Relaxed structures from a DFT study of the coincidence interface of Mo(110) with N-terminated wurtzite AlN(000-1)

They can include metastable forms and reference structures, such as a clean host or a free molecule. Learned potentials proposed many of the starting structures, and made any amorphous part.

A slab (Al40Mo46N40), relaxed in r2SCAN with the first 20 atoms held:
126
Lattice="-2.7286 7.7175 0 -10.9142 0 0 0 0 29.2611" pbc="T T F"
N -7.276 0 22.673
N -1.819 0 22.673
N -10.005 1.544 22.673
N -4.548 1.544 22.673
N -7.276 3.087 22.673
N -1.819 3.087 22.673
N -10.005 4.631 22.673
N -4.548 4.631 22.673
N -12.733 6.174 22.673
N -7.276 6.174 22.673
Al -5.457 0 23.262
Al 0 0 23.262
Al -8.186 1.544 23.262
Al -2.729 1.544 23.262
Al -10.914 3.087 23.262
Al -5.457 3.087 23.262
Al -8.186 4.631 23.262
Al -2.729 4.631 23.262
Al -10.914 6.174 23.262
Al -5.457 6.174 23.262
Mo -8.555 0.485 6.745
Mo -5.825 0.484 6.748
Mo -3.109 0.486 6.743
Mo -0.38 0.481 6.743
Mo -6.742 3.046 6.743
Mo -9.462 3.072 6.741
Mo -4.033 3.073 6.743
Mo -1.285 3.055 6.739
Mo -10.394 5.643 6.734
Mo -4.925 5.641 6.749
Mo -2.186 5.647 6.735
Mo -7.657 5.643 6.75
Mo -2.203 1.781 8.846
Mo -10.38 1.766 8.867
Mo -7.647 1.781 8.867
Mo -4.922 1.779 8.893
Mo -8.556 4.336 8.862
Mo -3.114 4.342 8.856
Mo -11.295 4.353 8.869
Mo -5.838 4.364 8.872
Mo -12.198 6.921 8.871
Mo -9.465 6.928 8.885
Mo -6.749 6.916 8.884
Mo -4.023 6.921 8.891
Mo -1.289 3.087 11.043
Mo -8.575 0.479 11.134
Mo -3.14 0.48 11.142
Mo -0.424 0.503 11.1
Mo -9.48 3.046 11.071
Mo -6.711 3.043 11.127
Mo -4.027 3.07 11.069
Mo -10.368 5.616 11.075
Mo -7.632 5.637 11.118
Mo -4.902 5.609 11.13
Mo -2.19 5.666 11.135
Mo -5.857 0.491 11.164
Mo -10.553 1.769 13.216
Mo -2.338 1.878 13.183
Mo -6.731 6.836 13.221
Mo -12.193 6.997 13.209
Mo -7.781 1.734 13.284
Mo -11.209 4.334 13.259
Mo -8.483 4.329 13.267
Mo -5.824 4.35 13.288
Mo -2.981 4.337 13.252
Mo -9.397 6.874 13.272
N -10.825 0.048 15.121
N -8.203 7.64 15.133
N -2.734 1.521 15.204
N -5.484 3.137 15.222
N -5.539 6.138 15.151
N -10.941 6.172 15.17
N -10.914 3.078 15.251
N -2.779 4.637 15.345
N -8.126 1.56 15.413
N -8.235 4.593 15.407
Al -4.587 1.544 15.642
Al -4.502 7.667 15.633
Al -1.817 3.077 15.787
Al -10.02 4.624 15.838
Al -4.576 4.642 15.826
Al -7.304 6.135 15.845
Al -12.747 6.183 15.793
Al -9.997 7.708 15.83
Al -9.936 1.552 15.861
Al -7.242 3.103 15.863
N -4.553 1.534 17.635
N -4.526 7.7 17.624
N -1.813 3.078 17.71
N -10.025 4.635 17.749
N -4.552 4.641 17.734
N -12.725 6.185 17.71
N -7.271 6.181 17.743
N -9.989 7.696 17.735
N -9.999 1.546 17.753
N -7.254 3.094 17.782
Al -2.744 1.52 18.198
Al -2.737 4.628 18.247
Al -5.455 0.011 18.27
Al -8.18 1.542 18.273
Al -10.936 3.084 18.286
Al -5.447 3.076 18.265
Al -8.201 4.631 18.278
Al -10.932 6.176 18.296
Al -5.459 6.188 18.262
Al -2.75 7.717 18.261
N -5.471 0.007 20.189
N -8.202 1.539 20.195
N -2.748 1.533 20.151
N -10.935 3.085 20.2
N -5.46 3.082 20.191
N -8.207 4.634 20.199
N -2.742 4.63 20.177
N -10.937 6.177 20.205
N -5.471 6.18 20.185
N -2.754 7.715 20.184
Al -7.278 0.002 20.743
Al -1.827 0.003 20.739
Al -10.009 1.54 20.736
Al -4.543 1.543 20.74
Al -7.274 3.087 20.729
Al -1.831 3.079 20.727
Al -10.011 4.63 20.744
Al -4.548 4.632 20.731
Al -12.744 6.172 20.741
Al -7.279 6.177 20.736

A slab (Al40Mo47N40), relaxed in r2SCAN with the first 20 atoms held:
127
Lattice="-2.7286 7.7175 0 -10.9142 0 0 0 0 29.2611" pbc="T T F"
N -7.276 0 22.673
N -1.819 0 22.673
N -10.005 1.544 22.673
N -4.548 1.544 22.673
N -7.276 3.087 22.673
N -1.819 3.087 22.673
N -10.005 4.631 22.673
N -4.548 4.631 22.673
N -12.733 6.174 22.673
N -7.276 6.174 22.673
Al -5.457 0 23.262
Al 0 0 23.262
Al -8.186 1.544 23.262
Al -2.729 1.544 23.262
Al -10.914 3.087 23.262
Al -5.457 3.087 23.262
Al -8.186 4.631 23.262
Al -2.729 4.631 23.262
Al -10.914 6.174 23.262
Al -5.457 6.174 23.262
Mo -11.472 2.077 6.684
Mo -8.727 2.072 6.674
Mo -5.999 2.079 6.691
Mo -3.269 2.064 6.691
Mo -9.641 4.645 6.67
Mo -4.168 4.642 6.695
Mo -12.367 4.667 6.67
Mo -6.924 4.672 6.684
Mo -13.283 7.234 6.68
Mo -10.54 7.229 6.679
Mo -7.817 7.244 6.689
Mo -5.091 7.228 6.691
Mo -9.636 0.794 8.81
Mo -6.912 0.797 8.813
Mo -4.177 0.796 8.833
Mo -1.445 0.793 8.823
Mo -10.551 3.377 8.786
Mo -7.822 3.379 8.805
Mo -5.098 3.375 8.799
Mo -2.359 3.358 8.829
Mo -11.457 5.933 8.789
Mo -5.997 5.942 8.804
Mo -3.271 5.934 8.819
Mo -8.731 5.954 8.819
Mo -8.762 2.09 11.009
Mo -12.358 4.635 11.03
Mo -9.654 4.664 11.007
Mo -6.94 4.662 11.021
Mo -4.168 4.663 11.025
Mo -13.236 7.196 11.034
Mo -11.474 2.054 11.071
Mo -6.015 2.08 11.054
Mo -3.313 2.081 11.072
Mo -10.506 7.242 11.073
Mo -7.793 7.22 11.094
Mo -5.072 7.237 11.092
Mo -9.595 0.745 13.208
Mo -6.912 0.842 13.171
Mo -1.388 0.833 13.174
Mo -10.626 3.325 13.22
Mo -2.507 3.298 13.214
Mo -5.253 3.422 13.203
Mo -7.955 3.451 13.154
Mo -11.317 5.946 13.221
Mo -5.829 5.893 13.235
Mo -3.152 5.872 13.244
Mo -8.62 6.029 13.294
N -2.664 1.606 15.091
N -8.288 7.661 15.107
N -0.039 0.038 15.154
N -8.191 1.52 15.167
N -8.205 4.612 15.233
N -2.753 4.646 15.232
N -5.432 3.074 15.308
N -5.518 6.19 15.346
N -10.898 3.125 15.374
N -10.972 6.146 15.372
Al -4.514 1.482 15.623
Al -1.844 0.026 15.776
Al -10.008 1.575 15.808
Al -7.246 3.065 15.805
Al -1.781 3.117 15.843
Al -9.994 4.643 15.841
Al -4.55 4.638 15.803
Al -12.762 6.191 15.807
Al -7.312 6.171 15.811
Al -10.045 7.687 15.811
N -4.53 1.513 17.628
N -7.277 0.011 17.724
N -1.817 0.021 17.696
N -9.995 1.539 17.721
N -7.276 3.082 17.713
N -1.826 3.098 17.739
N -4.542 4.636 17.728
N -12.758 6.191 17.728
N -7.296 6.177 17.72
N -9.99 4.642 17.764
Al -5.45 3.066 18.218
Al -5.475 6.182 18.243
Al -5.469 0.01 18.26
Al -0.022 0.012 18.281
Al -8.196 1.545 18.282
Al -2.754 1.547 18.259
Al -10.92 3.093 18.267
Al -8.192 4.629 18.286
Al -2.75 4.643 18.285
Al -10.936 6.181 18.264
N -5.476 0.006 20.183
N -0.026 0.007 20.194
N -8.206 1.547 20.195
N -2.754 1.545 20.181
N -10.934 3.086 20.189
N -5.471 3.078 20.161
N -8.196 4.63 20.2
N -2.748 4.635 20.198
N -10.939 6.18 20.189
N -5.478 6.18 20.175
Al -7.282 0.001 20.739
Al -1.831 0.002 20.74
Al -10.012 1.548 20.745
Al -4.555 1.545 20.742
Al -7.272 3.086 20.738
Al -1.826 3.088 20.738
Al -10.011 4.634 20.733
Al -4.559 4.63 20.727
Al -12.742 6.179 20.743
Al -7.28 6.179 20.737

A slab (Al40Mo49N40), relaxed in r2SCAN with the first 20 atoms held:
129
Lattice="-2.7286 7.7175 0 -10.9142 0 0 0 0 29.2611" pbc="T T F"
N -7.276 0 22.673
N -1.819 0 22.673
N -10.005 1.544 22.673
N -4.548 1.544 22.673
N -7.276 3.087 22.673
N -1.819 3.087 22.673
N -10.005 4.631 22.673
N -4.548 4.631 22.673
N -12.733 6.174 22.673
N -7.276 6.174 22.673
Al -5.457 0 23.262
Al 0 0 23.262
Al -8.186 1.544 23.262
Al -2.729 1.544 23.262
Al -10.914 3.087 23.262
Al -5.457 3.087 23.262
Al -8.186 4.631 23.262
Al -2.729 4.631 23.262
Al -10.914 6.174 23.262
Al -5.457 6.174 23.262
Mo -10.677 2.414 6.409
Mo -7.943 2.417 6.402
Mo -5.208 2.415 6.427
Mo -2.496 2.418 6.421
Mo -11.576 4.974 6.404
Mo -8.839 4.973 6.391
Mo -6.129 4.977 6.433
Mo -3.401 4.984 6.436
Mo -9.753 7.548 6.403
Mo -12.496 7.558 6.394
Mo -7.026 7.56 6.418
Mo -4.316 7.569 6.431
Mo -8.831 1.127 8.496
Mo -6.118 1.125 8.532
Mo -0.679 1.121 8.545
Mo -9.764 3.683 8.528
Mo -7.035 3.709 8.543
Mo -1.578 3.69 8.542
Mo -10.65 6.264 8.489
Mo -2.494 6.267 8.511
Mo -3.396 1.123 8.561
Mo -4.306 3.707 8.573
Mo -7.941 6.272 8.554
Mo -5.22 6.278 8.562
Mo -12.395 7.578 10.635
Mo -11.574 5.015 10.702
Mo -10.643 2.362 10.811
Mo -7.943 2.417 10.771
Mo -5.247 2.386 10.759
Mo -2.488 2.394 10.809
Mo -8.893 4.981 10.766
Mo -6.151 4.985 10.833
Mo -3.438 5.034 10.841
Mo -7.055 7.533 10.782
Mo -9.736 7.561 10.793
Mo -4.293 7.566 10.799
Mo -1.518 3.799 12.724
Mo -9.859 3.633 12.94
Mo -7.228 3.784 12.936
Mo -13.345 7.102 12.872
Mo -6.068 0.975 13.019
Mo -3.355 1.121 12.953
Mo -5.356 6.305 13.041
Mo -8.638 1.234 13.052
Mo -4.73 3.393 13.098
Mo -10.775 6.256 13.055
Mo -8.103 6.254 13.054
Mo -0.908 1.435 13.553
Mo -3.232 5.065 13.799
N -10.97 3.078 15.142
N -8.169 4.62 15.108
N -8.224 7.697 15.119
N -8.238 1.528 15.247
N -2.674 1.506 15.195
N -0.029 0.048 15.263
N -5.485 3.079 15.25
N -10.917 6.181 15.251
N -5.468 6.164 15.327
Al -7.283 0 15.741
Al -4.529 1.521 15.69
Al -10.003 4.633 15.703
N -2.787 4.675 15.721
Al -10.001 1.57 15.807
Al -7.298 3.061 15.764
Al -1.833 3.087 15.838
Al -7.269 6.168 15.761
Al -4.556 7.671 15.842
Al -12.679 6.262 15.863
Al -4.679 4.608 15.969
N -7.258 0.011 17.69
N -4.534 1.532 17.661
N -10.007 1.562 17.723
N -7.285 3.082 17.694
N -1.794 3.052 17.749
N -9.997 4.623 17.66
N -7.297 6.174 17.692
N -4.609 4.619 17.838
N -12.696 6.233 17.775
N -4.544 7.707 17.755
Al -5.468 0.005 18.247
Al -8.204 4.625 18.249
Al -2.737 4.643 18.181
Al -0.01 0.024 18.299
Al -8.198 1.538 18.252
Al -2.744 1.535 18.279
Al -5.489 3.046 18.284
Al -10.915 3.098 18.279
Al -10.892 6.182 18.259
Al -5.502 6.184 18.302
N -5.474 0 20.177
N -0.022 0.011 20.21
N -8.206 1.54 20.181
N -2.756 1.545 20.197
N -10.926 3.096 20.196
N -5.486 3.065 20.2
N -8.204 4.627 20.177
N -2.744 4.635 20.16
N -10.915 6.173 20.185
N -5.491 6.182 20.212
Al -7.278 0.002 20.734
Al -1.829 0.004 20.745
Al -10.008 1.549 20.743
Al -4.555 1.536 20.748
Al -7.287 3.082 20.739
Al -1.829 3.098 20.723
Al -10.005 4.633 20.744
Al -4.549 4.626 20.71
Al -12.736 6.17 20.717
Al -7.29 6.173 20.742

A slab (Al40Mo47N40), relaxed in r2SCAN with the first 20 atoms held:
127
Lattice="-2.7286 7.7175 0 -10.9142 0 0 0 0 29.2611" pbc="T T F"
N -7.276 0 22.673
N -1.819 0 22.673
N -10.005 1.544 22.673
N -4.548 1.544 22.673
N -7.276 3.087 22.673
N -1.819 3.087 22.673
N -10.005 4.631 22.673
N -4.548 4.631 22.673
N -12.733 6.174 22.673
N -7.276 6.174 22.673
Al -5.457 0 23.262
Al 0 0 23.262
Al -8.186 1.544 23.262
Al -2.729 1.544 23.262
Al -10.914 3.087 23.262
Al -5.457 3.087 23.262
Al -8.186 4.631 23.262
Al -2.729 4.631 23.262
Al -10.914 6.174 23.262
Al -5.457 6.174 23.262
Mo -11.306 1.946 6.691
Mo -8.571 1.945 6.674
Mo -5.836 1.942 6.697
Mo -3.114 1.943 6.695
Mo -12.226 4.521 6.683
Mo -9.493 4.516 6.68
Mo -6.756 4.523 6.691
Mo -4.024 4.512 6.693
Mo -13.122 7.09 6.685
Mo -10.385 7.103 6.679
Mo -7.674 7.098 6.682
Mo -4.95 7.103 6.703
Mo -9.488 0.659 8.817
Mo -6.755 0.664 8.811
Mo -4.021 0.67 8.843
Mo -1.302 0.656 8.819
Mo -10.397 3.237 8.792
Mo -7.67 3.239 8.808
Mo -4.938 3.235 8.818
Mo -2.209 3.236 8.833
Mo -11.308 5.798 8.802
Mo -8.576 5.817 8.815
Mo -5.839 5.798 8.815
Mo -3.12 5.804 8.811
Mo -8.608 1.955 11.009
Mo -12.198 4.52 11.037
Mo -9.501 4.548 11.019
Mo -6.77 4.514 11.031
Mo -13.104 7.074 11.031
Mo -7.655 7.086 11.036
Mo -11.346 1.936 11.061
Mo -3.13 1.946 11.125
Mo -5.863 1.952 11.082
Mo -3.995 4.505 11.078
Mo -10.366 7.117 11.068
Mo -4.913 7.088 11.056
Mo -1.236 0.605 13.2
Mo -9.511 0.664 13.19
Mo -6.755 0.722 13.194
Mo -3.94 0.669 13.218
Mo -10.497 3.206 13.192
Mo -7.834 3.293 13.157
Mo -3.104 5.693 13.224
Mo -8.506 5.804 13.229
Mo -5.733 5.818 13.232
Mo -11.199 5.881 13.223
Mo -5.079 3.224 13.261
N -2.748 1.462 15.108
N -0.031 0.041 15.218
N -8.16 1.523 15.151
N -8.191 4.598 15.229
N -2.765 4.684 15.202
N -8.231 7.694 15.171
N -10.94 3.104 15.265
N -5.41 3.078 15.387
N -10.962 6.149 15.361
N -5.504 6.138 15.379
Al -1.87 3.088 15.646
Al -4.544 1.509 15.808
Al -10.012 1.572 15.789
Al -7.225 3.069 15.826
Al -10.006 4.621 15.794
Al -4.53 4.634 15.834
Al -12.759 6.192 15.807
Al -7.293 6.152 15.814
Al -10.026 7.685 15.814
Al -4.57 7.684 15.824
N -1.837 3.078 17.643
N -7.273 0.005 17.725
N -1.816 0.003 17.729
N -9.991 1.544 17.703
N -4.535 1.512 17.72
N -7.277 3.076 17.729
N -9.997 4.623 17.726
N -12.747 6.183 17.729
N -7.298 6.169 17.732
N -4.534 4.629 17.759
Al -10.946 3.085 18.23
Al -0.012 0.005 18.274
Al -8.199 1.54 18.284
Al -2.733 1.549 18.266
Al -5.456 3.076 18.256
Al -8.205 4.62 18.282
Al -2.732 4.621 18.261
Al -10.931 6.167 18.252
Al -5.476 6.169 18.263
Al -8.202 7.709 18.29
N -0.02 0.003 20.192
N -8.208 1.541 20.196
N -2.746 1.546 20.186
N -10.942 3.082 20.168
N -5.476 3.079 20.184
N -8.205 4.624 20.197
N -2.739 4.625 20.188
N -10.934 6.172 20.182
N -5.48 6.175 20.189
N -8.208 7.715 20.201
Al -10.016 1.547 20.739
Al -4.552 1.542 20.741
Al -7.279 3.083 20.741
Al -1.823 3.086 20.743
Al -10.016 4.625 20.73
Al -4.551 4.627 20.726
Al -12.738 6.173 20.734
Al -7.282 6.17 20.743
Al -10.015 7.712 20.742
Al -4.555 7.717 20.737

A slab (Al40Mo47N40), relaxed in r2SCAN with the first 20 atoms held:
127
Lattice="-2.7286 7.7175 0 -10.9142 0 0 0 0 29.2611" pbc="T T F"
N -7.276 0 22.673
N -1.819 0 22.673
N -10.005 1.544 22.673
N -4.548 1.544 22.673
N -7.276 3.087 22.673
N -1.819 3.087 22.673
N -10.005 4.631 22.673
N -4.548 4.631 22.673
N -12.733 6.174 22.673
N -7.276 6.174 22.673
Al -5.457 0 23.262
Al 0 0 23.262
Al -8.186 1.544 23.262
Al -2.729 1.544 23.262
Al -10.914 3.087 23.262
Al -5.457 3.087 23.262
Al -8.186 4.631 23.262
Al -2.729 4.631 23.262
Al -10.914 6.174 23.262
Al -5.457 6.174 23.262
Mo -10.723 0.618 6.649
Mo -11.633 3.17 6.649
Mo -9.819 5.75 6.641
Mo -7.979 0.606 6.664
Mo -5.268 0.606 6.665
Mo -2.533 0.61 6.664
Mo -8.909 3.17 6.668
Mo -6.167 3.16 6.652
Mo -3.447 3.164 6.669
Mo -4.355 5.747 6.657
Mo -12.525 5.757 6.659
Mo -7.094 5.754 6.674
Mo -9.817 1.892 8.785
Mo -7.084 1.886 8.792
Mo -4.355 1.888 8.806
Mo -1.624 1.886 8.787
Mo -2.538 4.45 8.779
Mo -10.725 4.469 8.796
Mo -7.989 4.459 8.772
Mo -5.263 4.464 8.774
Mo -11.639 7.027 8.772
Mo -8.896 7.038 8.803
Mo -6.176 7.027 8.784
Mo -3.448 7.028 8.784
Mo -10.712 0.624 11.027
Mo -7.98 0.606 11.031
Mo -2.542 0.598 11.049
Mo -11.679 3.182 11.031
Mo -8.944 3.176 11.033
Mo -6.177 3.168 11.027
Mo -3.466 3.179 11.021
Mo -9.809 5.739 10.987
Mo -7.059 5.741 11
Mo -4.341 5.735 10.976
Mo -12.536 5.764 11.01
Mo -5.238 0.574 11.106
Mo -11.569 6.975 13.146
Mo -7.236 1.849 13.166
Mo -1.808 1.797 13.151
Mo -9.794 1.998 13.197
Mo -5.392 4.265 13.175
Mo -10.832 4.446 13.204
Mo -8.067 4.522 13.215
Mo -2.636 4.522 13.224
Mo -6.008 6.8 13.214
Mo -8.748 7.049 13.174
Mo -3.276 7.141 13.186
N -5.471 3.138 15.147
N -5.502 0.001 15.198
N -8.237 1.561 15.23
N -2.703 1.558 15.184
N -10.862 3.068 15.18
N -10.952 6.126 15.219
N -2.747 4.594 15.34
N -5.507 6.19 15.314
N -2.772 7.663 15.328
N -8.19 4.627 15.366
Al -4.535 1.578 15.639
Al -10.043 7.708 15.749
Al -1.848 0.007 15.81
Al -7.265 3.093 15.793
Al -1.782 3.073 15.775
Al -9.973 4.613 15.836
Al -4.549 4.648 15.829
Al -12.747 6.135 15.817
Al -7.301 6.181 15.817
Al -10.027 1.501 15.854
N -4.545 1.553 17.636
N -1.828 0.007 17.736
N -10.005 1.539 17.743
N -7.261 3.076 17.721
N -1.795 3.077 17.708
N -10.011 4.625 17.74
N -4.551 4.633 17.738
N -12.724 6.167 17.742
N -7.286 6.187 17.739
N -10.014 7.714 17.686
Al -5.472 0.022 18.237
Al -2.754 1.549 18.246
Al -8.19 1.54 18.266
Al -10.926 3.083 18.292
Al -5.459 3.076 18.257
Al -8.191 4.628 18.26
Al -2.733 4.619 18.259
Al -10.924 6.176 18.277
Al -5.479 6.181 18.27
Al -2.751 7.705 18.272
N -5.479 0.01 20.173
N -8.204 1.541 20.188
N -2.756 1.547 20.179
N -10.934 3.085 20.203
N -5.472 3.082 20.184
N -8.203 4.628 20.187
N -2.746 4.625 20.187
N -10.928 6.177 20.196
N -5.478 6.174 20.194
N -2.75 7.715 20.194
Al -7.278 0.002 20.739
Al -1.83 0.002 20.732
Al -10.009 1.539 20.74
Al -4.554 1.544 20.739
Al -7.279 3.086 20.733
Al -1.829 3.084 20.739
Al -10.007 4.631 20.739
Al -4.553 4.629 20.732
Al -12.739 6.171 20.734
Al -7.286 6.178 20.727

A slab (Al40Mo48N40), relaxed in r2SCAN with the first 20 atoms held:
128
Lattice="-2.7286 7.7175 0 -10.9142 0 0 0 0 29.2611" pbc="T T F"
N -7.276 0 22.673
N -1.819 0 22.673
N -10.005 1.544 22.673
N -4.548 1.544 22.673
N -7.276 3.087 22.673
N -1.819 3.087 22.673
N -10.005 4.631 22.673
N -4.548 4.631 22.673
N -12.733 6.174 22.673
N -7.276 6.174 22.673
Al -5.457 0 23.262
Al 0 0 23.262
Al -8.186 1.544 23.262
Al -2.729 1.544 23.262
Al -10.914 3.087 23.262
Al -5.457 3.087 23.262
Al -8.186 4.631 23.262
Al -2.729 4.631 23.262
Al -10.914 6.174 23.262
Al -5.457 6.174 23.262
Mo -11.506 1.872 6.634
Mo -8.767 1.862 6.617
Mo -6.048 1.872 6.634
Mo -3.31 1.862 6.617
Mo -9.682 4.442 6.629
Mo -4.225 4.442 6.629
Mo -12.42 4.453 6.616
Mo -6.963 4.453 6.616
Mo -13.323 7.024 6.627
Mo -10.598 7.023 6.626
Mo -7.866 7.024 6.627
Mo -5.141 7.023 6.626
Mo -10.597 3.16 8.735
Mo -5.14 3.16 8.735
Mo -11.502 5.726 8.748
Mo -8.779 5.726 8.75
Mo -6.045 5.726 8.748
Mo -3.322 5.726 8.75
Mo -9.685 0.588 8.762
Mo -6.957 0.588 8.757
Mo -4.228 0.588 8.762
Mo -1.5 0.588 8.757
Mo -7.867 3.163 8.761
Mo -2.41 3.163 8.761
Mo -11.537 1.87 11.005
Mo -8.808 1.877 10.983
Mo -6.08 1.87 11.005
Mo -3.351 1.877 10.983
Mo -12.407 4.44 10.974
Mo -6.95 4.44 10.974
Mo -9.679 4.456 10.985
Mo -4.221 4.456 10.985
Mo -13.301 7.005 10.993
Mo -10.569 7.027 11.009
Mo -7.844 7.005 10.993
Mo -5.112 7.027 11.009
Mo -9.764 0.549 13.14
Mo -4.306 0.549 13.14
Mo -6.909 0.626 13.148
Mo -1.451 0.626 13.148
Mo -7.998 3.129 13.184
Mo -2.54 3.129 13.184
Mo -10.703 3.168 13.202
Mo -5.246 3.168 13.202
Mo -8.705 5.647 13.167
Mo -3.248 5.647 13.167
Mo -11.348 5.77 13.171
Mo -5.891 5.77 13.171
N -8.158 1.538 15.117
N -2.701 1.538 15.117
N -5.505 0.024 15.171
N -0.048 0.024 15.171
N -8.217 4.606 15.202
N -2.76 4.606 15.202
N -10.972 6.147 15.34
N -5.515 6.147 15.34
N -10.905 3.088 15.354
N -5.447 3.088 15.354
Al -9.992 1.549 15.77
Al -4.535 1.549 15.77
Al -7.243 3.085 15.815
Al -1.786 3.085 15.815
Al -10.011 4.627 15.803
Al -4.553 4.627 15.803
Al -12.771 6.17 15.767
Al -7.314 6.17 15.767
Al -10.032 7.695 15.798
Al -4.575 7.695 15.798
N -7.277 0.009 17.708
N -1.82 0.009 17.708
N -9.985 1.528 17.699
N -4.528 1.528 17.699
N -7.283 3.085 17.72
N -1.826 3.085 17.72
N -9.995 4.633 17.736
N -4.538 4.633 17.736
N -12.759 6.176 17.703
N -7.302 6.176 17.703
Al -10.917 3.082 18.246
Al -5.46 3.082 18.246
Al -10.94 6.172 18.242
Al -5.483 6.172 18.242
Al -5.472 0.001 18.265
Al -0.015 0.001 18.265
Al -8.197 1.542 18.28
Al -2.74 1.542 18.28
Al -8.203 4.633 18.278
Al -2.746 4.633 18.278
N -5.48 0.002 20.185
N -0.022 0.002 20.185
N -8.206 1.543 20.192
N -2.749 1.543 20.192
N -10.933 3.082 20.177
N -5.476 3.082 20.177
N -8.202 4.63 20.194
N -2.745 4.63 20.194
N -10.939 6.177 20.176
N -5.482 6.177 20.176
Al -10.013 1.544 20.74
Al -4.556 1.544 20.74
Al -7.279 3.087 20.739
Al -1.822 3.087 20.739
Al -10.014 4.631 20.728
Al -4.557 4.631 20.728
Al -12.74 6.176 20.738
Al -7.282 6.176 20.738
Al -10.013 7.714 20.738
Al -4.556 7.714 20.738

A periodic cell (Al40Mo71N40), relaxed in r2SCAN with the first 32 atoms held:
151
Lattice="-2.7286 7.7175 0 -10.9142 0 0 -1.0442 -0.6612 23.7837" pbc="T T T"
Mo -9.62 1.749 1.265
Mo -4.163 1.749 1.265
Mo -6.896 1.675 1.378
Mo -1.439 1.675 1.378
Mo -10.482 4.344 1.395
Mo -7.761 4.263 1.373
Mo -5.025 4.344 1.395
Mo -2.304 4.263 1.373
Mo -8.742 6.795 1.353
Mo -3.285 6.795 1.353
Mo -11.483 6.862 1.397
Mo -6.025 6.862 1.397
N -8.124 -0.19 21.898
N -2.667 -0.19 21.898
N -8.164 2.907 21.92
N -2.707 2.907 21.92
N -10.884 4.419 21.871
N -5.427 4.419 21.871
N -13.583 5.993 21.906
N -8.126 5.993 21.906
N -10.876 1.337 21.95
N -5.418 1.337 21.95
Al -11.819 2.879 22.546
Al -6.362 2.879 22.546
Al -9.093 4.477 22.53
Al -3.636 4.477 22.53
Al -11.752 5.965 22.532
Al -6.295 5.965 22.532
Al -11.79 -0.212 22.589
Al -6.333 -0.212 22.589
Al -9.059 1.349 22.555
Al -3.602 1.349 22.555
Mo -7.803 0.447 3.532
Mo -2.349 0.449 3.533
Mo -11.413 3.006 3.542
Mo -8.702 3.002 3.549
Mo -5.956 3.006 3.545
Mo -3.246 3.002 3.548
Mo -10.52 0.453 3.551
Mo -5.062 0.454 3.555
Mo -12.347 5.582 3.561
Mo -9.601 5.598 3.569
Mo -6.888 5.583 3.565
Mo -4.146 5.598 3.572
Mo -9.605 1.737 5.776
Mo -6.879 1.742 5.788
Mo -4.149 1.733 5.788
Mo -1.428 1.739 5.788
Mo -10.516 4.308 5.785
Mo -7.794 4.315 5.788
Mo -5.052 4.306 5.796
Mo -2.331 4.311 5.78
Mo -11.425 6.885 5.79
Mo -8.7 6.894 5.788
Mo -5.973 6.885 5.792
Mo -3.248 6.889 5.778
Mo -10.514 0.465 8.025
Mo -7.786 0.469 8.02
Mo -5.056 0.466 8.045
Mo -2.327 0.463 8.026
Mo -11.423 3.045 7.993
Mo -8.694 3.046 8.022
Mo -5.974 3.04 8.004
Mo -3.236 3.026 8.042
Mo -12.333 5.605 8.003
Mo -9.605 5.626 8.036
Mo -6.871 5.611 8.012
Mo -4.151 5.605 8.027
Mo -9.637 1.77 10.213
Mo -10.518 4.343 10.218
Mo -7.815 4.342 10.227
Mo -5.037 4.343 10.228
Mo -2.321 4.318 10.224
Mo -3.201 6.882 10.236
Mo -1.436 1.735 10.281
Mo -6.897 1.757 10.274
Mo -4.193 1.761 10.279
Mo -11.384 6.924 10.282
Mo -8.66 6.896 10.287
Mo -5.946 6.919 10.295
Mo -10.492 0.439 12.435
Mo -7.764 0.525 12.368
Mo -2.259 0.53 12.385
Mo -11.496 3.036 12.429
Mo -3.381 2.974 12.442
Mo -8.86 3.089 12.418
Mo -6.11 3.139 12.412
Mo -12.195 5.648 12.418
Mo -6.707 5.585 12.436
Mo -4.027 5.558 12.443
Mo -9.491 5.702 12.513
N -6.433 -0.301 14.274
N -0.901 -0.197 14.326
N -9.049 1.306 14.299
N -3.524 1.37 14.262
N -9.072 4.377 14.404
N -3.621 4.402 14.408
N -6.302 2.836 14.489
N -11.769 2.891 14.549
N -11.837 5.914 14.538
N -6.378 5.953 14.508
Al -5.383 1.243 14.853
Al -8.181 -0.259 15.026
Al -2.708 -0.208 15.003
Al -10.875 1.346 15.026
Al -8.104 2.841 15.042
Al -5.417 4.397 15.033
Al -8.176 5.942 15.026
Al -13.628 5.951 15.023
Al -2.647 2.881 15.072
Al -10.868 4.409 15.067
N -5.395 1.292 16.821
N -8.147 -0.203 16.912
N -2.682 -0.2 16.893
N -10.857 1.32 16.912
N -8.144 2.862 16.918
N -2.692 2.876 16.943
N -5.41 4.411 16.93
N -13.624 5.969 16.917
N -8.161 5.958 16.909
N -10.858 4.419 16.961
Al -6.333 -0.208 17.5
Al -0.883 -0.207 17.522
Al -9.064 1.328 17.537
Al -3.622 1.326 17.51
Al -6.317 2.842 17.48
Al -11.787 2.869 17.524
Al -9.059 4.415 17.533
Al -3.614 4.425 17.532
Al -11.801 5.966 17.509
Al -6.34 5.963 17.494
N -11.8 -0.198 19.408
N -6.338 -0.199 19.395
N -9.078 1.342 19.425
N -3.626 1.339 19.409
N -11.805 2.867 19.418
N -6.343 2.859 19.391
N -9.062 4.429 19.417
N -3.612 4.433 19.416
N -11.801 5.977 19.401
N -6.341 5.975 19.389
Al -8.141 -0.202 20.01
Al -2.689 -0.202 20.01
Al -10.881 1.333 20.037
Al -5.424 1.33 20.032
Al -8.15 2.887 20.019
Al -2.703 2.887 20.019
Al -10.883 4.424 19.992
Al -5.43 4.419 19.986
Al -13.603 5.98 20.015
Al -8.142 5.98 20.01
